Relaxed point defects in Cu2MgGeSe4 (I-42m)

Each is one defect in a periodic cell, named by the atoms that it adds and removes. Nearby atoms may have rearranged, and its site needn't be the most stable one. Unless it was free, the lattice is the bulk crystal's, which may come from another functional.

One Mg vacancy (Cu16Ge8Mg7Se32), relaxed in r2SCAN:
63
Lattice="-11.4397 0 0 0 -11.4397 0 17.1596 17.1596 11.0599" pbc="T T T"
Mg -5.72 -5.72 0.001
Mg 0 -5.72 0.001
Mg -5.72 0 0.001
Ge -2.817 -8.622 0.055
Ge -8.622 -2.817 0.055
Se 1.426 -1.426 1.334
Se -1.426 1.426 1.334
Se -4.211 -7.229 1.466
Se 1.515 -7.246 1.455
Se -7.229 -4.211 1.466
Se -1.515 -4.193 1.455
Se -4.193 -1.515 1.455
Se -7.246 1.515 1.455
Cu 0.062 -2.809 2.694
Cu 2.809 -0.062 2.694
Cu -2.809 0.062 2.694
Cu -0.062 2.809 2.694
Cu -2.857 -5.714 2.76
Cu 2.857 -5.726 2.76
Cu -5.714 -2.857 2.76
Cu -5.726 2.857 2.76
Se 1.338 -4.359 4.047
Se -1.348 -1.348 4.047
Se 4.359 -1.338 4.047
Se -4.359 1.338 4.047
Se 1.348 1.348 4.047
Se -1.338 4.359 4.047
Se -4.37 -4.37 4.078
Se 4.37 4.37 4.078
Mg 2.869 -2.869 5.519
Ge 0 0 5.509
Ge 5.72 0 5.532
Mg -2.869 2.869 5.519
Mg 2.851 2.851 5.544
Ge 0 5.72 5.532
Mg 8.588 8.588 5.544
Ge 5.72 5.72 5.554
Se 4.382 1.36 7.016
Se 10.089 1.35 6.985
Se 1.36 4.382 7.016
Se 7.068 4.372 7.017
Se 4.372 7.068 7.017
Se 10.079 7.058 7.016
Se 1.35 10.089 6.985
Se 7.058 10.079 7.016
Cu 11.434 2.863 8.304
Cu 11.446 8.577 8.304
Cu 2.863 11.434 8.304
Cu 8.577 11.446 8.304
Cu 5.657 2.911 8.369
Cu 2.911 5.657 8.369
Cu 8.528 5.783 8.369
Cu 5.783 8.528 8.369
Se 9.913 4.205 9.607
Se 12.967 7.235 9.607
Se 4.205 9.913 9.607
Se 9.93 9.93 9.597
Se 12.949 12.949 9.597
Se 7.235 12.967 9.607
Se 4.294 4.294 9.73
Se 7.146 7.146 9.73
Ge 8.537 8.537 11.008
Ge 14.343 14.343 11.008

Ni in place of one Cu atom (Cu11Ge6Mg6NiSe24, charge +1, atomic moments summing to 1.8 μB), loosely relaxed in r2SCAN:
48
Lattice="2.8599 -8.5798 -5.5299 2.8599 8.5798 -5.5299 8.5798 -2.8599 5.5299" pbc="T T T"
Cu 5.717 -2.86 -8.291
Ni 5.658 2.801 -8.32
Se 7.036 -4.379 -6.966
Se 4.368 -1.372 -6.978
Se 10.07 -1.357 -7
Se 7.071 1.38 -6.988
Se 4.424 4.363 -6.998
Ge 5.711 -5.758 -5.522
Mg 8.565 -2.875 -5.521
Ge 5.682 0.002 -5.518
Se 7.082 -7.065 -4.061
Se 10.112 -4.363 -4.079
Se 12.763 -1.377 -4.129
Se 7.059 -1.335 -4.081
Se 10.083 1.339 -4.068
Se 4.363 1.365 -4.063
Se 4.374 7.053 -4.064
Se 4.347 -4.4 -4.013
Se 7.066 4.366 -4.045
Cu 5.715 -8.56 -2.766
Cu 8.596 -5.704 -2.77
Cu 5.727 -2.859 -2.774
Cu 2.865 0.002 -2.764
Cu 8.569 -0.001 -2.76
Cu 11.463 2.829 -2.764
Cu 11.457 -2.87 -2.742
Cu 5.707 2.87 -2.743
Se 9.939 -7.23 -1.478
Se 7.246 -4.199 -1.47
Se 4.224 -1.499 -1.465
Se 9.927 -1.513 -1.47
Se 1.503 1.501 -1.467
Se 7.226 1.515 -1.463
Se 9.938 4.186 -1.485
Ge 8.549 -8.546 -0.042
Mg 5.744 -5.686 0.018
Mg 11.416 -5.725 0.024
Ge 2.912 -2.834 0.021
Ge 8.58 -2.849 0.001
Mg 0.019 -0.045 -0.027
Mg 5.731 0.003 0.005
Mg 11.425 -0.01 -0.004
Ge 8.583 2.854 -0.008
Se 9.937 1.515 1.448
Se 9.923 -4.198 1.465
Se 7.24 -1.506 1.46
Cu 5.727 -2.855 2.769
Cu 8.596 0.007 2.758

Ni in place of one Cu atom (Cu11Ge6Mg6NiSe24, charge +3, atomic moments summing to 1.8 μB), loosely relaxed in r2SCAN:
48
Lattice="2.8599 -8.5798 -5.5299 2.8599 8.5798 -5.5299 8.5798 -2.8599 5.5299" pbc="T T T"
Cu 5.725 -2.862 -8.294
Ni 5.739 2.855 -8.188
Se 7.047 -4.377 -6.969
Se 4.359 -1.377 -6.999
Se 10.118 -1.376 -6.962
Se 7.109 1.273 -7.021
Se 4.33 4.412 -7.033
Ge 5.719 -5.763 -5.528
Mg 8.571 -2.87 -5.503
Ge 5.681 -0.023 -5.527
Mg 2.874 8.554 -5.517
Se 7.088 -7.059 -4.058
Se 10.132 -4.351 -4.066
Se 7.033 -1.352 -4.061
Se 10.068 1.343 -4.067
Se 4.372 1.355 -4.072
Se 7.062 4.364 -4.063
Se 4.386 7.04 -4.065
Se 4.318 -4.415 -4.049
Se 12.836 -1.292 -4.044
Cu 5.786 -8.621 -2.785
Cu 8.609 -5.689 -2.775
Cu 5.689 -2.876 -2.768
Cu 11.493 -2.834 -2.764
Cu 2.859 0.01 -2.777
Cu 8.563 -0.003 -2.764
Cu 5.712 2.873 -2.747
Se 9.931 -7.237 -1.488
Se 7.228 -4.212 -1.481
Se 4.208 -1.5 -1.475
Se 9.916 -1.527 -1.486
Se 1.497 1.495 -1.472
Se 7.225 1.515 -1.468
Se 9.92 4.222 -1.457
Ge 8.572 -8.542 -0.005
Mg 5.723 -5.713 -0.003
Mg 11.397 -5.719 0.005
Ge 2.89 -2.854 -0.006
Ge 8.568 -2.856 -0.011
Mg 5.727 -0.002 0.01
Mg 11.409 -0.024 -0.01
Ge 8.584 2.863 -0.007
Se 9.934 1.515 1.449
Se 9.913 -4.194 1.457
Se 7.241 -1.512 1.458
Cu 8.545 -5.686 2.746
Cu 5.727 -2.854 2.754
Cu 8.598 0.006 2.756

Ni in place of one Cu atom (Cu11Ge6Mg6NiSe24, atomic moments summing to 1 μB), relaxed in r2SCAN:
48
Lattice="2.8599 -8.5798 -5.5299 2.8599 8.5798 -5.5299 8.5798 -2.8599 5.5299" pbc="T T T"
Cu 5.719 -2.851 -8.294
Se 7.081 -4.375 -7.015
Se 4.36 -1.365 -6.983
Se 10.072 -1.334 -7.01
Se 7.028 1.408 -7.004
Se 4.393 4.298 -6.975
Ge 5.723 -5.713 -5.553
Mg 2.862 -2.874 -5.5
Mg 8.578 -2.864 -5.543
Mg 14.291 -2.861 -5.52
Ge 5.698 0.008 -5.533
Ge 5.724 5.719 -5.523
Se 7.069 -7.058 -4.081
Se 10.096 -4.369 -4.084
Se 7.072 -1.337 -4.089
Se 12.777 -1.349 -4.06
Se 4.364 1.343 -4.057
Se 10.079 1.346 -4.083
Se 7.078 4.374 -4.064
Se 4.375 7.079 -4.065
Se 4.388 -4.395 -4.039
Cu 5.697 -8.531 -2.752
Ni 2.84 -5.713 -2.796
Cu 8.587 -5.718 -2.773
Cu 5.74 -2.858 -2.772
Cu 11.44 -2.865 -2.759
Cu 2.857 -0.011 -2.756
Cu 8.581 -0.005 -2.763
Cu 11.471 2.803 -2.753
Cu 5.739 2.851 -2.775
Cu 8.582 5.723 -2.749
Se 9.936 -7.227 -1.461
Se 7.24 -4.208 -1.464
Se 4.214 -1.52 -1.464
Se 9.923 -1.525 -1.457
Se 1.503 1.502 -1.461
Se 7.233 1.503 -1.458
Se 9.95 4.189 -1.475
Ge 8.574 -8.577 -0.012
Mg 5.722 -5.704 0.001
Ge 8.576 -2.862 0.012
Mg 5.712 -0.003 0.002
Mg 11.419 -0.025 0.019
Ge 8.587 2.859 -0.008
Se 9.922 -4.219 1.473
Se 7.227 -1.507 1.461
Se 9.93 1.515 1.459
Cu 8.586 0.003 2.765

Ni in place of one Cu atom (Cu11Ge6Mg6NiSe24, charge +2, atomic moments summing to 0.9 μB), relaxed in r2SCAN:
48
Lattice="2.8599 -8.5798 -5.5299 2.8599 8.5798 -5.5299 8.5798 -2.8599 5.5299" pbc="T T T"
Cu 5.724 -2.857 -8.298
Ni 5.667 2.794 -8.325
Se 7.038 -4.374 -6.967
Se 4.376 -1.367 -6.986
Se 10.074 -1.357 -7.009
Se 7.078 1.384 -6.986
Se 4.43 4.362 -7.014
Mg 2.876 8.529 -5.56
Ge 5.716 -5.756 -5.518
Mg 8.574 -2.869 -5.519
Ge 5.692 0.008 -5.521
Se 7.084 -7.065 -4.062
Se 10.118 -4.366 -4.08
Se 12.763 -1.373 -4.138
Se 7.057 -1.334 -4.08
Se 10.095 1.344 -4.068
Se 4.366 1.366 -4.066
Se 4.383 7.056 -4.07
Se 4.354 -4.396 -4.018
Se 7.073 4.37 -4.046
Cu 5.716 -8.561 -2.769
Cu 8.6 -5.701 -2.772
Cu 5.729 -2.857 -2.771
Cu 2.866 0.008 -2.767
Cu 8.573 0.008 -2.769
Cu 11.464 -2.865 -2.748
Cu 5.709 2.878 -2.745
Se 9.94 -7.233 -1.484
Se 7.25 -4.199 -1.473
Se 4.223 -1.497 -1.469
Se 9.93 -1.508 -1.482
Se 1.505 1.501 -1.469
Se 7.228 1.519 -1.471
Se 9.939 4.186 -1.496
Ge 8.543 -8.55 -0.047
Mg 5.751 -5.686 0.023
Mg 11.419 -5.724 0.02
Ge 2.911 -2.845 0.015
Ge 8.589 -2.845 -0.005
Mg 5.735 0.003 0.008
Mg 11.433 -0.005 -0.014
Ge 8.592 2.861 -0.016
Se 9.939 1.516 1.443
Se 9.926 -4.194 1.459
Se 7.246 -1.508 1.457
Cu 8.609 -5.739 2.759
Cu 5.731 -2.849 2.763
Cu 8.601 0.007 2.755

Ni in place of one Cu atom (Cu31Ge16Mg16NiSe64, charge -1), relaxed in r2SCAN:
128
Lattice="0 -11.4397 -11.0599 -11.4397 0 -11.0599 11.4397 0 -11.0599" pbc="T T T"
Cu 2.83 -11.4 -30.385
Se 1.296 -10.022 -29.162
Ge 0.033 -11.433 -27.658
Mg 2.82 -8.576 -27.675
Ge 5.709 -11.435 -27.644
Se -1.354 -10.094 -26.193
Se 4.347 -10.082 -26.201
Se 1.346 -7.059 -26.192
Cu 8.573 -11.438 -24.874
Cu -0.002 -8.578 -24.895
Cu 5.701 -8.577 -24.891
Cu 2.852 -5.716 -24.881
Se -4.21 -9.93 -23.576
Se 1.506 -9.928 -23.582
Se 7.195 -9.939 -23.593
Se -1.51 -7.23 -23.581
Se 4.204 -7.225 -23.574
Se 1.507 -4.201 -23.579
Mg -5.73 -11.426 -22.112
Ge -2.862 -8.576 -22.12
Ge 2.855 -8.581 -22.12
Ge 8.583 -8.614 -22.104
Mg -0.001 -5.716 -22.126
Mg 5.723 -5.724 -22.113
Ge 2.851 -2.852 -22.108
Se -7.234 -9.926 -20.659
Se -1.511 -9.928 -20.658
Se 4.206 -9.926 -20.654
Se -4.207 -7.229 -20.651
Se 1.509 -7.227 -20.656
Se 7.227 -7.225 -20.659
Se -1.506 -4.206 -20.66
Se 4.213 -4.205 -20.656
Se 9.982 -9.882 -20.595
Se 1.513 -1.5 -20.64
Cu 8.606 -11.413 -19.366
Cu -5.723 -8.581 -19.352
Cu 5.722 -8.576 -19.352
Cu -2.864 -11.435 -19.347
Cu -0.001 -8.578 -19.347
Cu -2.857 -5.713 -19.35
Cu 2.863 -5.717 -19.349
Cu 8.597 -5.742 -19.331
Cu -0.001 -2.851 -19.345
Cu 5.715 -2.854 -19.337
Se 7.073 -10.091 -18.057
Se -7.075 -7.07 -18.054
Se 10.131 -7.125 -18.103
Se -4.37 -10.084 -18.037
Se 1.35 -10.088 -18.041
Se -1.352 -7.068 -18.043
Se 4.368 -7.071 -18.042
Se -4.369 -4.366 -18.042
Se 1.35 -4.368 -18.046
Se 7.073 -4.375 -18.047
Se -1.356 -1.35 -18.041
Se 4.357 -1.334 -18.049
Ge -0.008 -11.436 -16.581
Ge 5.721 -11.433 -16.593
Mg -2.861 -8.576 -16.578
Mg 2.86 -8.576 -16.579
Mg 8.612 -8.58 -16.621
Ge -5.727 -5.723 -16.59
Ge 0.001 -5.718 -16.581
Ge 5.721 -5.719 -16.585
Ge 11.399 -5.722 -16.598
Mg -2.852 -2.853 -16.59
Mg 2.863 -2.855 -16.586
Mg 8.573 -2.859 -16.584
Se -1.351 -10.086 -15.114
Se 4.374 -10.088 -15.121
Se -4.375 -7.065 -15.12
Se 1.349 -7.066 -15.118
Se 7.089 -7.071 -15.146
Se -7.071 -4.369 -15.123
Se -1.351 -4.371 -15.121
Se 4.372 -4.366 -15.128
Se 10.075 -4.338 -15.103
Se 1.361 -1.376 -15.105
Se -4.373 -1.347 -15.127
Se 7.064 -1.346 -15.129
Cu 2.858 -11.432 -13.814
Cu -0.001 -8.574 -13.801
Cu 5.737 -8.574 -13.834
Cu -2.861 -5.72 -13.811
Cu 2.864 -5.716 -13.815
Cu 8.575 -5.715 -13.817
Cu -5.722 -2.856 -13.818
Cu 0.004 -2.875 -13.801
Cu 5.719 -2.857 -13.817
Cu 11.434 -2.836 -13.804
Cu -2.858 0.001 -13.821
Cu 2.862 -0.003 -13.814
Se 1.512 -9.928 -12.506
Se -1.514 -7.224 -12.502
Se 4.242 -7.214 -12.532
Se -4.213 -4.206 -12.515
Se 1.504 -4.232 -12.491
Se 7.227 -4.206 -12.51
Se -7.232 -1.508 -12.513
Se -1.511 -1.513 -12.517
Se 4.212 -1.512 -12.507
Se 9.932 -1.485 -12.491
Mg 5.717 -5.715 -11.055
Ge 2.857 -2.866 -11.054
Ge 8.577 -2.852 -11.055
Mg 0 -0.002 -11.064
Mg 5.723 -0.002 -11.055
Mg 0.001 -11.401 -11.022
Ge 2.849 -8.537 -11.043
Mg -0.005 -5.75 -11.017
Ge -2.862 -2.86 -11.049
Se -1.52 -4.208 -9.581
Se 4.202 -4.212 -9.589
Se -4.218 -1.504 -9.593
Se 1.506 -1.51 -9.596
Se 7.237 -1.504 -9.588
Se 1.452 -7.269 -9.529
Ni -0.007 -8.571 -8.292
Cu 2.839 -5.745 -8.299
Cu 0 -2.864 -8.282
Cu 5.72 -2.859 -8.293
Cu 2.858 -0.001 -8.288
Se 1.353 -4.367 -6.98
Se 4.367 -1.352 -6.985
Se -1.353 -1.348 -6.986
Mg 2.85 -2.864 -5.531
Se 1.349 -1.342 -4.065
